Relaxed point defects in LuInO3 (Ibca)

Each is one defect in a periodic cell, named by the atoms that it adds and removes. Nearby atoms may have rearranged, and its site needn't be the most stable one. Unless it was free, the lattice is the bulk crystal's, which may come from another functional.

O in place of one In atom (In15Lu16O49, charge -2, atomic moments summing to 0.9 μB), loosely relaxed in r2SCAN:
80
Lattice="0 -10.2191 0 0 0 10.2824 -10.3251 0 0" pbc="T T T"
O -7.103 -6.2 0.676
O -3.736 -6.516 0.985
O -8.876 -3.74 0.953
O -1.46 -1.359 0.956
O -6.494 -8.94 1.133
O -4.162 -3.652 1.345
O -6.183 -1.519 1.332
O -3.748 -9.305 1.402
O -1.006 -8.781 1.357
O -1.383 -4.107 1.417
O -9.663 -6.352 1.541
O -8.992 -1.01 1.45
O -6.246 -5.984 1.843
In -0.022 -2.583 2.179
In -5.083 -7.839 2.268
Lu -7.405 -10.217 2.542
Lu -8.198 -5.126 2.537
Lu -2.92 -5.146 2.536
Lu -2.219 -0.055 2.542
In -0.045 -7.684 2.93
In -5.184 -2.584 2.887
O -9.003 -9.231 3.659
O -1.386 -6.114 3.738
O -6.554 -4.11 3.679
O -3.825 -1.028 3.673
O -4.163 -6.635 3.772
O -9.37 -3.677 3.755
O -1.003 -1.515 3.777
O -6.149 -8.797 3.865
O -1.494 -8.906 4.144
O -3.708 -3.799 4.129
O -6.631 -1.371 4.144
O -8.857 -6.476 4.181
In -7.75 -8.019 5.135
In -2.583 -7.361 5.146
Lu -5.2 -5.139 5.114
In -7.756 -2.897 5.12
In -2.582 -2.277 5.125
Lu -0.001 -0.022 5.128
Lu -10.319 -5.159 5.173
Lu -5.173 -0.062 5.162
O -3.684 -8.921 6.114
O -6.646 -6.482 6.087
O -1.476 -3.8 6.119
O -8.861 -1.342 6.092
O -9.339 -8.762 6.428
O -1.021 -6.633 6.506
O -3.809 -6.119 6.536
O -8.95 -4.069 6.526
O -6.153 -3.663 6.473
O -4.146 -1.524 6.491
O -6.493 -9.246 6.604
O -1.345 -1.032 6.579
In -5.138 -7.699 7.321
In -10.317 -2.585 7.357
Lu -8.101 -10.208 7.719
Lu -7.419 -5.164 7.74
Lu -2.258 -5.146 7.72
Lu -2.915 -0.039 7.727
In -10.263 -7.681 8.078
In -5.177 -2.586 8.052
O -9.171 -5.946 8.581
O -5.894 -6.398 8.725
O -1.375 -9.234 8.819
O -3.826 -4.119 8.83
O -6.513 -1.014 8.798
O -4.166 -8.783 8.899
O -1.049 -3.627 8.896
O -9.327 -1.515 8.91
O -8.929 -8.948 9.187
O -1.52 -6.469 9.303
O -6.643 -3.745 9.275
O -3.717 -1.365 9.289
Lu -10.293 -5.14 10.216
Lu -5.194 -5.128 10.25
Lu -10.272 -10.171 10.26
Lu -5.232 -10.187 10.259
In -2.583 -8.018 10.261
In -2.591 -2.885 10.269
In -7.756 -2.233 10.261

O in place of one In atom (In15Lu16O49, charge -4, atomic moments summing to 0.8 μB), loosely relaxed in r2SCAN:
80
Lattice="0 -10.2191 0 0 0 10.2824 -10.3251 0 0" pbc="T T T"
O -7.722 -5.38 0.049
Lu -5.378 -5.201 0.119
O -3.687 -6.512 0.967
O -8.925 -3.617 0.99
O -1.471 -1.39 0.976
O -6.523 -8.949 1.096
O -3.773 -9.286 1.442
O -1.018 -8.805 1.368
O -1.353 -4.17 1.394
O -4.158 -3.651 1.372
O -6.172 -1.502 1.359
O -9.621 -6.447 1.507
O -8.998 -0.96 1.475
O -6.124 -5.954 2.051
In -5.147 -7.751 2.243
In -0.035 -2.622 2.213
Lu -8.073 -5.196 2.402
Lu -2.917 -5.179 2.523
Lu -2.236 -0.063 2.544
Lu -7.398 -10.2 2.552
In -0.042 -7.672 2.937
In -5.187 -2.598 2.911
O -9.004 -9.242 3.672
O -1.345 -6.096 3.746
O -6.595 -4.016 3.72
O -3.821 -1.047 3.691
O -4.072 -6.701 3.807
O -9.366 -3.712 3.769
O -1.02 -1.538 3.788
O -6.144 -8.79 3.861
O -1.485 -8.932 4.143
O -3.715 -3.828 4.142
O -8.821 -6.493 4.16
O -6.631 -1.324 4.174
Lu -5.252 -5.203 5.045
In -7.744 -8.019 5.139
In -2.574 -7.368 5.144
In -7.741 -2.9 5.14
In -2.584 -2.321 5.138
Lu -10.322 -0.046 5.119
Lu -10.242 -5.187 5.2
Lu -5.163 -0.04 5.161
O -3.671 -8.93 6.14
O -6.663 -6.494 6.12
O -1.452 -3.825 6.131
O -8.851 -1.332 6.105
O -9.344 -8.792 6.419
O -1.069 -6.683 6.475
O -3.82 -6.094 6.525
O -6.119 -3.719 6.493
O -4.142 -1.536 6.488
O -6.481 -9.238 6.608
O -8.901 -4.032 6.555
O -1.339 -1.048 6.589
In -5.117 -7.668 7.346
In -10.3 -2.603 7.366
Lu -8.087 -10.2 7.725
Lu -2.922 -0.063 7.734
Lu -2.252 -5.174 7.751
Lu -7.403 -5.2 7.867
In -0.006 -7.743 8.037
In -5.127 -2.628 8.056
O -9.322 -5.969 8.286
O -1.386 -9.281 8.832
O -5.868 -6.445 8.781
O -6.487 -0.963 8.8
O -4.143 -8.805 8.91
O -3.815 -4.171 8.887
O -1.005 -3.656 8.903
O -9.316 -1.501 8.914
O -8.958 -8.953 9.182
O -1.474 -6.507 9.305
O -6.57 -3.622 9.269
O -3.691 -1.39 9.299
Lu -10.11 -5.205 10.173
Lu -10.278 -10.189 10.28
Lu -5.207 -10.19 10.275
In -2.579 -8.012 10.277
In -2.581 -2.963 10.278
In -7.743 -2.184 10.276

Lu in place of one O atom (In16Lu17O47, charge +1), loosely relaxed in r2SCAN:
80
Lattice="0 -10.2191 0 0 0 10.2824 -10.3251 0 0" pbc="T T T"
Lu -5.18 -5.091 0
In -7.717 -2.245 0.036
Lu -10.313 -0.063 0.034
Lu -5.157 -0.002 0.028
O -6.616 -8.856 1.029
O -3.703 -6.462 0.962
O -8.836 -3.792 0.966
O -1.5 -1.37 1.018
O -1.089 -8.793 1.332
O -9.24 -6.528 1.276
O -1.323 -4.168 1.435
O -4.169 -3.619 1.351
O -6.181 -1.437 1.4
O -3.833 -9.233 1.509
O -6.49 -6.087 1.489
O -8.972 -1.045 1.491
In -0.003 -2.596 2.098
In -5.174 -7.663 2.226
Lu -2.944 -5.111 2.515
Lu -7.445 -10.166 2.607
In -0.033 -7.599 2.574
Lu -8.059 -5.074 2.587
Lu -2.27 -0.014 2.588
In -5.17 -2.535 2.909
O -9.26 -9.228 3.513
O -1.379 -6.219 3.591
O -6.483 -4.081 3.707
O -9.243 -3.442 3.731
O -1.111 -1.679 3.722
O -3.831 -1.007 3.716
O -6.085 -8.783 3.822
O -4.224 -6.531 3.762
O -3.65 -3.776 4.135
O -9.07 -6.28 4.15
O -6.653 -1.3 4.184
O -1.39 -8.934 4.345
Lu -0.164 -4.723 4.946
Lu -10.274 -0.445 4.902
In -2.751 -7.309 5.073
Lu -5.131 -5.045 5.171
In -7.682 -2.856 5.176
In -2.68 -2.224 5.184
Lu -5.139 -0.029 5.192
Lu -10.13 -7.734 5.318
In -7.423 -8.115 5.385
O -3.664 -8.862 6.132
O -6.477 -6.413 6.185
O -1.059 -6.343 6.247
O -1.539 -3.652 6.21
O -8.796 -1.308 6.186
O -9.041 -4.084 6.52
O -6.167 -3.606 6.518
O -4.155 -1.49 6.537
O -1.291 -0.967 6.537
O -3.788 -6.09 6.607
O -6.257 -9.327 6.865
In 0 -2.525 7.429
In -5.057 -7.623 7.464
Lu -7.441 -5.115 7.685
Lu -2.215 -5.115 7.72
Lu -2.885 -0.001 7.714
Lu -8.016 -10.212 7.785
In -5.165 -2.56 8.094
In -10.301 -7.856 8.151
O -8.933 -6.136 8.847
O -3.81 -4.123 8.829
O -6.138 -6.554 8.943
O -0.997 -3.627 8.948
O -6.526 -1.035 8.892
O -1.417 -9.359 9.004
O -4.136 -8.763 8.968
O -9.306 -1.482 8.953
O -1.428 -6.514 9.255
O -6.65 -3.778 9.286
O -3.709 -1.352 9.302
O -8.778 -8.958 9.433
Lu -10.287 -5.114 10.203
In -2.613 -8.001 10.276
In -7.674 -7.33 10.264
In -2.6 -2.883 10.273

Lu in place of one O atom (In16Lu17O47, charge +3), loosely relaxed in r2SCAN:
80
Lattice="0 -10.2191 0 0 0 10.2824 -10.3251 0 0" pbc="T T T"
Lu -5.172 -5.089 0.004
In -7.714 -2.23 0.023
Lu -0.017 -0.069 0.005
Lu -5.139 -0.005 0
O -6.602 -8.867 0.999
O -3.666 -6.453 0.951
O -8.82 -3.753 0.999
O -1.503 -1.384 0.994
O -1.066 -8.826 1.333
O -9.229 -6.525 1.335
O -3.801 -9.224 1.446
O -4.149 -3.641 1.367
O -6.191 -1.448 1.369
O -6.487 -6.089 1.491
O -1.304 -4.186 1.469
O -9.049 -0.953 1.577
In -0.013 -2.6 2.122
In -5.123 -7.654 2.155
Lu -2.914 -5.117 2.538
Lu -7.405 -10.208 2.56
In -0.043 -7.624 2.562
Lu -8.041 -5.055 2.591
Lu -2.303 -0.059 2.56
In -5.172 -2.555 2.894
O -6.042 -8.789 3.724
O -1.299 -6.261 3.705
O -6.482 -4.083 3.716
O -1.145 -1.697 3.71
O -3.872 -1.007 3.703
O -4.224 -6.536 3.754
O -9.275 -3.498 3.774
O -8.981 -9.106 3.944
O -3.648 -3.781 4.133
O -6.68 -1.32 4.154
O -1.376 -8.997 4.3
O -8.908 -6.402 4.306
Lu -10.277 -0.522 4.917
In -7.359 -7.879 5.012
Lu -0.126 -4.754 5.047
In -2.823 -7.342 5.091
Lu -5.114 -5.013 5.18
In -7.68 -2.868 5.19
In -2.693 -2.238 5.185
Lu -5.196 -0.064 5.18
Lu -10.246 -7.765 5.297
O -3.749 -8.891 6.121
O -6.555 -6.378 6.136
O -1.551 -3.698 6.212
O -8.796 -1.328 6.209
O -1.063 -6.464 6.394
O -6.161 -3.605 6.525
O -4.173 -1.469 6.527
O -1.284 -0.991 6.536
O -6.575 -9.156 6.581
O -3.822 -6.116 6.611
O -9.039 -4.085 6.574
In -5.152 -7.646 7.42
In -0.006 -2.543 7.463
Lu -7.432 -5.09 7.714
Lu -2.885 -0.003 7.701
Lu -8.038 -10.217 7.791
Lu -2.253 -5.128 7.756
In -5.154 -2.556 8.092
In -10.227 -7.755 8.181
O -3.822 -4.115 8.836
O -6.496 -0.986 8.828
O -1.363 -9.274 8.902
O -4.163 -8.771 8.908
O -6.144 -6.551 8.927
O -8.92 -6.12 8.89
O -1.006 -3.638 8.963
O -9.294 -1.492 8.979
O -1.395 -6.5 9.282
O -6.637 -3.753 9.299
O -3.684 -1.346 9.287
O -8.797 -8.939 9.415
In -2.605 -7.997 10.228
Lu -10.285 -5.086 10.238
In -7.661 -7.333 10.276
In -2.606 -2.893 10.278

Lu in place of one O atom (In16Lu17O47, charge +5), loosely relaxed in r2SCAN:
80
Lattice="0 -10.2191 0 0 0 10.2824 -10.3251 0 0" pbc="T T T"
In -7.709 -7.446 0.025
O -8.943 -3.735 0.868
O -1.512 -1.39 0.95
O -6.48 -8.982 0.976
O -3.613 -6.659 1.016
O -1.149 -8.793 1.322
O -4.168 -3.754 1.315
O -6.268 -1.622 1.31
O -9.318 -6.613 1.361
O -1.335 -4.168 1.436
O -9.032 -1.014 1.485
O -6.459 -6.208 1.66
Lu -4.92 -7.984 2.155
In -0.064 -2.565 2.195
Lu -8.24 -4.981 2.376
Lu -2.883 -5.157 2.549
Lu -7.425 -0.053 2.539
Lu -2.142 -0.041 2.561
O -4.228 -9.994 2.692
In -5.29 -2.735 2.779
In -0.005 -7.728 2.879
O -9.024 -9.281 3.698
O -1.328 -6.19 3.691
O -9.319 -3.629 3.736
O -6.322 -8.571 3.822
O -4.282 -6.47 3.84
O -6.5 -4.289 3.784
O -1.158 -1.519 3.791
In -6.444 -6.43 3.905
O -3.672 -3.535 4.027
O -8.654 -6.483 4.138
O -6.468 -1.426 4.076
O -1.458 -8.931 4.166
Lu -5.121 -10.147 5.025
Lu -10.256 -5.172 5.124
In -7.717 -2.904 5.141
In -2.489 -7.394 5.209
Lu -0.021 -0.106 5.155
In -7.937 -8.213 5.324
In -2.451 -2.315 5.264
Lu -4.77 -4.774 5.447
O -6.512 -6.459 6.049
O -1.449 -3.907 6.08
O -8.798 -1.382 6.086
O -3.678 -8.898 6.155
O -4.126 -1.484 6.305
O -6.471 -9.287 6.55
O -0.886 -6.637 6.485
O -6.157 -3.606 6.541
O -9.4 -8.917 6.577
O -3.732 -6.191 6.645
O -8.935 -4.159 6.571
O -1.287 -1.116 6.658
In -5.119 -7.743 7.398
In -10.244 -2.639 7.379
Lu -7.381 -5.169 7.718
Lu -2.151 -5.17 7.721
Lu -8.039 -0.094 7.736
Lu -2.881 -0.066 7.695
In -10.252 -7.704 8.075
In -5.113 -2.608 8.06
O -1.301 -9.252 8.764
O -8.92 -6.183 8.846
O -3.81 -4.216 8.788
O -6.446 -1.08 8.807
O -6.143 -6.691 8.935
O -0.977 -3.676 8.898
O -9.288 -1.518 8.911
O -4.13 -8.87 9.086
O -3.662 -1.45 9.227
O -8.805 -8.957 9.334
O -1.396 -6.478 9.25
O -6.603 -3.872 9.325
In -2.461 -7.983 10.101
Lu -10.322 -5.146 10.218
In -2.556 -2.966 10.243
In -7.766 -2.306 10.209
Lu -10.321 -0.077 10.237
Lu -5.132 -5.225 10.259
Lu -5.18 -0.242 10.257

Lu in place of one O atom (In16Lu17O47, charge +2, atomic moments summing to 0.8 μB), loosely relaxed in r2SCAN:
80
Lattice="0 -10.2191 0 0 0 10.2824 -10.3251 0 0" pbc="T T T"
Lu -5.174 -5.089 0.004
In -7.716 -2.236 0.032
Lu -0.005 -0.07 0.017
Lu -5.147 -0.005 0.021
O -6.611 -8.861 1.017
O -3.687 -6.459 0.96
O -8.826 -3.774 0.98
O -1.503 -1.378 1.003
O -1.074 -8.814 1.336
O -9.231 -6.525 1.292
O -1.313 -4.181 1.448
O -4.156 -3.632 1.361
O -6.188 -1.442 1.388
O -3.823 -9.225 1.491
O -6.488 -6.087 1.489
O -9.009 -1.004 1.524
In -0.007 -2.601 2.106
In -5.16 -7.657 2.202
Lu -2.924 -5.121 2.528
Lu -7.434 -10.183 2.585
In -0.015 -7.62 2.567
Lu -8.051 -5.069 2.592
Lu -2.289 -0.039 2.575
In -5.171 -2.545 2.9
O -1.337 -6.251 3.643
O -9.151 -9.163 3.685
O -6.483 -4.079 3.71
O -1.134 -1.698 3.71
O -3.854 -1.008 3.711
O -6.102 -8.767 3.796
O -4.223 -6.537 3.76
O -9.259 -3.469 3.75
O -3.647 -3.782 4.132
O -8.996 -6.343 4.21
O -6.667 -1.3 4.17
O -1.4 -8.982 4.331
Lu -10.288 -0.49 4.899
Lu -0.142 -4.747 4.992
In -2.78 -7.332 5.078
In -7.421 -7.995 5.236
Lu -5.122 -5.029 5.172
In -7.681 -2.855 5.18
In -2.69 -2.234 5.186
Lu -5.165 -0.037 5.186
Lu -10.194 -7.758 5.304
O -3.698 -8.876 6.132
O -6.506 -6.389 6.165
O -1.542 -3.677 6.207
O -8.795 -1.302 6.189
O -1.048 -6.403 6.321
O -9.037 -4.08 6.541
O -6.162 -3.601 6.518
O -4.166 -1.474 6.533
O -1.288 -0.981 6.538
O -3.796 -6.103 6.603
O -6.391 -9.247 6.75
In -5.092 -7.63 7.448
In -0.002 -2.534 7.44
Lu -7.433 -5.096 7.697
Lu -2.231 -5.12 7.736
Lu -2.883 -0.003 7.71
Lu -8.023 -10.215 7.791
In -5.16 -2.557 8.093
In -10.258 -7.797 8.18
O -3.815 -4.12 8.83
O -1.385 -9.309 8.949
O -4.145 -8.769 8.946
O -6.14 -6.549 8.935
O -8.928 -6.129 8.856
O -6.511 -1.011 8.869
O -1 -3.631 8.953
O -9.299 -1.489 8.962
O -1.411 -6.508 9.268
O -6.642 -3.765 9.293
O -3.696 -1.35 9.297
O -8.791 -8.945 9.421
Lu -10.282 -5.098 10.218
In -2.607 -7.998 10.261
In -7.664 -7.33 10.268
In -2.603 -2.892 10.275

Lu in place of one O atom (In16Lu17O47, charge +4, atomic moments summing to 0.6 μB), loosely relaxed in r2SCAN:
80
Lattice="0 -10.2191 0 0 0 10.2824 -10.3251 0 0" pbc="T T T"
Lu -5.182 -5.09 0.019
In -2.617 -2.89 0.009
In -7.705 -2.229 0.022
O -6.638 -8.879 0.963
O -3.687 -6.451 0.972
O -8.814 -3.734 1.013
O -1.502 -1.371 0.971
O -1.074 -8.821 1.317
O -9.245 -6.528 1.325
O -3.812 -9.226 1.439
O -4.14 -3.656 1.38
O -6.185 -1.459 1.363
O -6.51 -6.105 1.487
O -1.296 -4.184 1.498
O -9.06 -0.927 1.56
In -5.132 -7.654 2.141
In -0.014 -2.585 2.125
Lu -2.314 -0.068 2.549
Lu -7.389 -0.005 2.545
In -0.047 -7.636 2.564
Lu -2.91 -5.124 2.552
Lu -8.039 -5.048 2.585
In -5.168 -2.563 2.894
O -6.015 -8.817 3.689
O -6.48 -4.1 3.719
O -1.161 -1.697 3.689
O -3.874 -1.011 3.702
O -4.226 -6.549 3.757
O -1.279 -6.303 3.818
O -9.282 -3.485 3.789
O -8.95 -9.116 3.959
O -3.644 -3.788 4.134
O -6.682 -1.336 4.145
O -1.353 -9.008 4.291
O -8.909 -6.417 4.294
In -7.308 -7.853 4.939
Lu -10.256 -0.546 4.883
In -2.83 -7.388 5.083
Lu -0.094 -4.748 5.068
Lu -5.099 -5.018 5.181
In -7.663 -2.874 5.194
In -2.687 -2.246 5.178
Lu -5.203 -0.083 5.175
Lu -10.228 -7.798 5.283
O -3.764 -8.909 6.12
O -6.559 -6.377 6.131
O -1.546 -3.719 6.211
O -8.791 -1.33 6.206
O -6.61 -9.134 6.545
O -6.144 -3.612 6.528
O -4.164 -1.476 6.524
O -1.264 -0.982 6.518
O -0.943 -6.552 6.562
O -3.78 -6.14 6.597
O -9.024 -4.076 6.582
In -5.162 -7.65 7.413
In -0.001 -2.535 7.462
Lu -7.417 -5.075 7.718
Lu -2.889 -0.011 7.69
Lu -2.271 -5.107 7.777
Lu -8.014 -0.02 7.779
In -5.144 -2.561 8.092
In -0.014 -7.631 8.314
O -3.832 -4.119 8.848
O -6.485 -0.989 8.816
O -1.357 -9.218 8.852
O -4.168 -8.777 8.899
O -6.152 -6.55 8.922
O -8.953 -6.093 8.865
O -1.012 -3.613 8.967
O -9.282 -1.488 8.982
O -8.847 -8.883 9.286
O -6.636 -3.751 9.305
O -3.676 -1.345 9.284
O -1.461 -6.433 9.376
In -2.647 -7.993 10.246
In -7.675 -7.332 10.254
Lu -10.284 -5.034 10.258
Lu -0.029 -0.069 10.261
Lu -5.137 -0.014 10.28

In in place of one O atom (In17Lu16O47, charge +1), loosely relaxed in r2SCAN:
80
Lattice="0 -10.2191 0 0 0 10.2824 -10.3251 0 0" pbc="T T T"
In -7.678 -7.325 0.028
Lu -10.316 -5.106 0
In -2.66 -8.044 0.087
Lu -10.296 -0.087 0.14
O -8.848 -3.805 0.948
O -6.567 -8.874 0.97
O -3.731 -6.48 0.993
O -1.509 -1.366 1.048
O -9.291 -6.579 1.317
O -4.156 -3.641 1.327
O -6.125 -1.501 1.317
O -1.349 -4.134 1.439
O -3.838 -9.266 1.512
O -1.034 -8.759 1.451
O -6.48 -6.096 1.462
O -8.927 -1.135 1.478
In -0.008 -2.623 2.14
In -5.172 -7.667 2.22
Lu -8.034 -5.064 2.541
Lu -2.939 -5.116 2.534
Lu -7.352 -0.028 2.512
Lu -2.251 -0.005 2.614
In -10.265 -7.645 2.858
In -5.137 -2.551 2.897
O -9.066 -9.362 3.412
O -1.363 -6.151 3.595
O -6.466 -4.099 3.688
O -1.107 -1.636 3.708
O -3.835 -0.984 3.725
O -6.15 -8.763 3.777
O -4.196 -6.571 3.774
O -9.255 -3.482 3.757
O -8.894 -6.338 4.08
O -3.666 -3.769 4.136
O -6.625 -1.337 4.147
O -1.24 -8.891 4.415
Lu -10.156 -0.436 4.824
Lu -0.06 -4.909 4.986
In -7.613 -7.941 5.06
In -2.664 -7.31 5.072
Lu -5.129 -5.079 5.16
In -7.662 -2.885 5.164
In -2.642 -2.227 5.172
Lu -5.187 -0.006 5.185
O -3.68 -8.867 6.093
In -10.119 -8.087 6.059
O -6.566 -6.425 6.115
O -1.486 -3.694 6.154
O -8.747 -1.309 6.184
O -1.032 -6.403 6.266
O -9.002 -4.09 6.546
O -6.146 -3.64 6.513
O -4.147 -1.456 6.52
O -1.237 -0.955 6.509
O -3.796 -6.11 6.602
O -6.48 -9.217 6.682
In -5.134 -7.654 7.386
In -10.316 -2.537 7.404
Lu -2.843 -10.206 7.682
Lu -7.443 -5.133 7.69
Lu -2.211 -5.118 7.699
Lu -8.03 -0.006 7.801
In -5.138 -2.572 8.059
In -0.089 -7.806 8.573
O -3.798 -4.127 8.804
O -6.504 -1.025 8.828
O -4.153 -8.769 8.909
O -6.158 -6.575 8.917
O -8.966 -6.134 8.885
O -0.99 -3.645 8.934
O -9.324 -1.475 8.958
O -1.474 -9.405 9.155
O -6.632 -3.787 9.268
O -3.673 -1.362 9.255
O -1.533 -6.471 9.371
O -8.791 -8.963 9.471
Lu -5.154 -5.111 10.251
In -2.587 -2.88 10.264
In -7.716 -2.278 10.277
Lu -5.121 -0.024 10.257

In in place of one O atom (In17Lu16O47, charge +3), loosely relaxed in r2SCAN:
80
Lattice="0 -10.2191 0 0 0 10.2824 -10.3251 0 0" pbc="T T T"
In -2.63 -8.011 0.015
In -7.698 -7.338 0.012
Lu -10.311 -5.061 0.033
Lu -5.189 -5.102 0.004
In -2.61 -2.88 0.007
In -7.718 -2.251 0.014
Lu -0.004 -0.052 0.027
O -6.619 -8.89 0.957
O -3.708 -6.462 0.965
O -8.813 -3.775 1.02
O -1.501 -1.345 0.985
O -6.163 -1.482 1.335
O -3.803 -9.246 1.443
O -1.023 -8.786 1.384
O -9.294 -6.576 1.38
O -4.167 -3.649 1.352
O -6.515 -6.117 1.489
O -1.342 -4.129 1.471
O -9.016 -1.002 1.528
In -5.122 -7.663 2.153
In -0.01 -2.605 2.152
Lu -2.93 -5.125 2.544
Lu -7.367 -0.034 2.533
Lu -8.071 -5.097 2.596
Lu -2.275 -0.037 2.563
In -0.015 -7.665 2.809
In -5.166 -2.573 2.894
O -5.996 -8.844 3.681
O -1.359 -6.171 3.706
O -6.494 -4.132 3.707
O -1.129 -1.649 3.691
O -3.841 -1.012 3.695
O -8.905 -9.192 3.804
O -4.206 -6.577 3.771
O -9.313 -3.571 3.8
O -3.668 -3.778 4.13
O -6.654 -1.366 4.146
O -1.233 -8.899 4.347
O -8.957 -6.527 4.319
In -7.332 -7.901 4.913
Lu -10.219 -0.498 4.885
In -2.694 -7.352 5.097
Lu -0.105 -4.918 5.09
Lu -5.099 -5.056 5.167
In -7.679 -2.912 5.177
In -2.651 -2.259 5.167
Lu -5.166 -0.082 5.168
In -9.989 -8.036 5.74
O -3.713 -8.899 6.098
O -6.571 -6.412 6.11
O -1.525 -3.741 6.192
O -8.772 -1.349 6.193
O -6.578 -9.163 6.537
O -0.989 -6.571 6.496
O -6.143 -3.639 6.52
O -4.142 -1.484 6.52
O -1.252 -0.994 6.517
O -3.786 -6.135 6.602
O -9.016 -4.107 6.585
In -5.143 -7.661 7.393
In -10.316 -2.56 7.443
Lu -7.42 -5.106 7.707
Lu -2.866 -0.007 7.68
Lu -2.269 -5.107 7.765
Lu -8.013 -0.027 7.768
In -5.144 -2.57 8.074
In -0.047 -7.613 8.415
O -3.831 -4.122 8.84
O -6.485 -1 8.808
O -1.352 -9.226 8.893
O -4.146 -8.776 8.897
O -6.169 -6.579 8.917
O -8.969 -6.09 8.894
O -1 -3.633 8.966
O -9.295 -1.477 8.971
O -8.843 -8.885 9.29
O -6.646 -3.766 9.286
O -3.666 -1.348 9.267
O -1.501 -6.424 9.392
Lu -5.128 -0.021 10.262

In in place of one O atom (In17Lu16O47, charge +5), loosely relaxed in r2SCAN:
80
Lattice="0 -10.2191 0 0 0 10.2824 -10.3251 0 0" pbc="T T T"
In -7.695 -7.432 0.015
O -8.934 -3.726 0.862
O -1.503 -1.379 0.942
O -6.462 -8.959 0.963
O -3.639 -6.725 1.032
O -1.116 -8.785 1.305
O -9.307 -6.602 1.347
O -4.152 -3.775 1.302
O -6.245 -1.622 1.299
O -1.329 -4.168 1.426
O -9.013 -1.008 1.475
O -6.461 -6.187 1.636
In -4.916 -7.996 2.118
In -0.059 -2.555 2.186
Lu -8.235 -4.973 2.376
Lu -2.871 -5.167 2.547
Lu -7.4 -0.052 2.531
Lu -2.135 -0.009 2.543
O -4.23 -9.974 2.621
In -5.284 -2.759 2.763
In -10.305 -7.722 2.869
O -9.001 -9.279 3.689
O -1.304 -6.181 3.678
O -9.311 -3.618 3.732
O -6.303 -8.585 3.794
O -4.252 -6.499 3.827
O -6.487 -4.301 3.775
O -1.161 -1.504 3.775
In -6.41 -6.455 3.851
O -3.664 -3.553 4.02
O -8.638 -6.48 4.121
O -6.443 -1.432 4.065
O -1.435 -8.922 4.155
Lu -5.108 -10.137 5.013
Lu -10.242 -5.172 5.119
In -7.704 -2.898 5.133
Lu -0.004 -0.102 5.144
In -2.485 -7.39 5.184
In -7.923 -8.197 5.313
In -2.441 -2.319 5.251
Lu -4.785 -4.785 5.436
O -6.497 -6.453 6.016
O -3.661 -8.899 6.138
O -1.431 -3.903 6.072
O -8.779 -1.375 6.078
O -4.113 -1.482 6.292
O -6.456 -9.282 6.528
O -0.882 -6.636 6.477
O -6.146 -3.598 6.537
O -9.381 -8.909 6.569
O -3.723 -6.186 6.63
O -8.92 -4.152 6.56
O -1.272 -1.115 6.642
In -5.102 -7.742 7.38
In -10.23 -2.633 7.368
Lu -7.371 -5.167 7.701
Lu -2.145 -5.167 7.71
Lu -8.016 -0.085 7.73
Lu -2.867 -0.065 7.68
In -10.244 -7.701 8.066
In -5.102 -2.596 8.057
O -1.285 -9.252 8.752
O -8.913 -6.177 8.83
O -3.803 -4.215 8.782
O -6.423 -1.062 8.818
O -6.134 -6.688 8.909
O -0.967 -3.67 8.886
O -9.269 -1.513 8.899
O -4.112 -8.867 9.055
O -3.645 -1.446 9.219
O -8.79 -8.949 9.328
O -1.401 -6.472 9.254
O -6.594 -3.872 9.313
In -2.453 -7.998 10.092
Lu -5.133 -5.229 10.243
Lu -10.308 -5.139 10.203
In -2.543 -2.961 10.234
In -7.748 -2.299 10.201
Lu -10.303 -0.075 10.225
Lu -5.141 -0.216 10.272

In in place of one O atom (In17Lu16O47, charge -1), loosely relaxed in r2SCAN:
80
Lattice="0 -10.2191 0 0 0 10.2824 -10.3251 0 0" pbc="T T T"
In -2.602 -7.972 0
In -7.782 -7.346 0.026
Lu -5.224 -5.142 0.004
Lu -0.208 -5.308 0.106
In -7.648 -1.497 0.119
In -7.997 -3.94 0.481
O -6.646 -8.893 0.939
O -1.541 -1.327 0.925
O -3.697 -6.443 0.967
O -4.219 -3.655 1.339
O -1.068 -8.71 1.354
O -1.449 -4.18 1.427
O -3.769 -9.187 1.478
O -9.34 -6.655 1.468
O -5.886 -1.145 1.532
O -9.062 -0.579 1.533
O -6.423 -6.264 1.582
In -10.257 -2.591 2.07
In -5.089 -7.724 2.281
Lu -7.357 -10.11 2.649
Lu -2.981 -5.127 2.574
Lu -2.236 -0.056 2.563
Lu -7.942 -5.426 2.843
In -5.184 -2.565 2.899
In -0.05 -7.738 2.973
O -1.373 -6.137 3.656
O -6.445 -4.163 3.711
O -9.227 -3.767 3.691
O -0.954 -1.553 3.728
O -3.798 -1.004 3.718
O -8.96 -9.193 3.788
O -6.136 -8.731 3.85
O -4.136 -6.603 3.838
O -1.482 -8.936 4.174
O -3.685 -3.76 4.151
O -6.65 -1.36 4.173
O -8.948 -6.534 4.35
Lu -0.082 -5.069 5.097
In -7.76 -2.909 5.11
In -2.573 -2.231 5.116
Lu -10.317 -0.09 5.113
In -7.758 -8.04 5.221
In -2.585 -7.374 5.153
Lu -5.111 -5.09 5.187
Lu -5.165 -0.045 5.161
O -3.71 -8.898 6.127
O -6.614 -6.468 6.081
O -1.514 -3.759 6.14
O -8.854 -1.382 6.109
O -6.202 -3.641 6.434
O -9.383 -8.8 6.498
O -1.035 -6.567 6.46
O -4.171 -1.501 6.495
O -6.512 -9.217 6.596
O -3.835 -6.137 6.637
O -9.049 -4.12 6.567
O -1.352 -1.027 6.576
In -5.174 -7.674 7.376
In -0.014 -2.582 7.42
Lu -7.486 -5.191 7.627
Lu -8.132 -10.204 7.679
Lu -2.274 -5.102 7.711
Lu -2.911 -0.015 7.688
In -0.034 -7.67 8
In -5.201 -2.563 8.031
O -1.377 -9.178 8.778
O -9.084 -6.13 8.825
O -3.849 -4.119 8.838
O -9.457 -1.313 8.849
O -6.427 -0.824 8.764
O -4.109 -8.7 8.903
O -6.238 -6.642 8.928
O -6.592 -3.877 9.03
O -1.002 -3.709 8.963
O -1.541 -6.494 9.228
O -8.872 -8.864 9.287
O -3.702 -1.345 9.26
Lu -0.09 -10.158 10.252
Lu -5.058 -10.126 10.268
In -2.624 -2.9 10.269
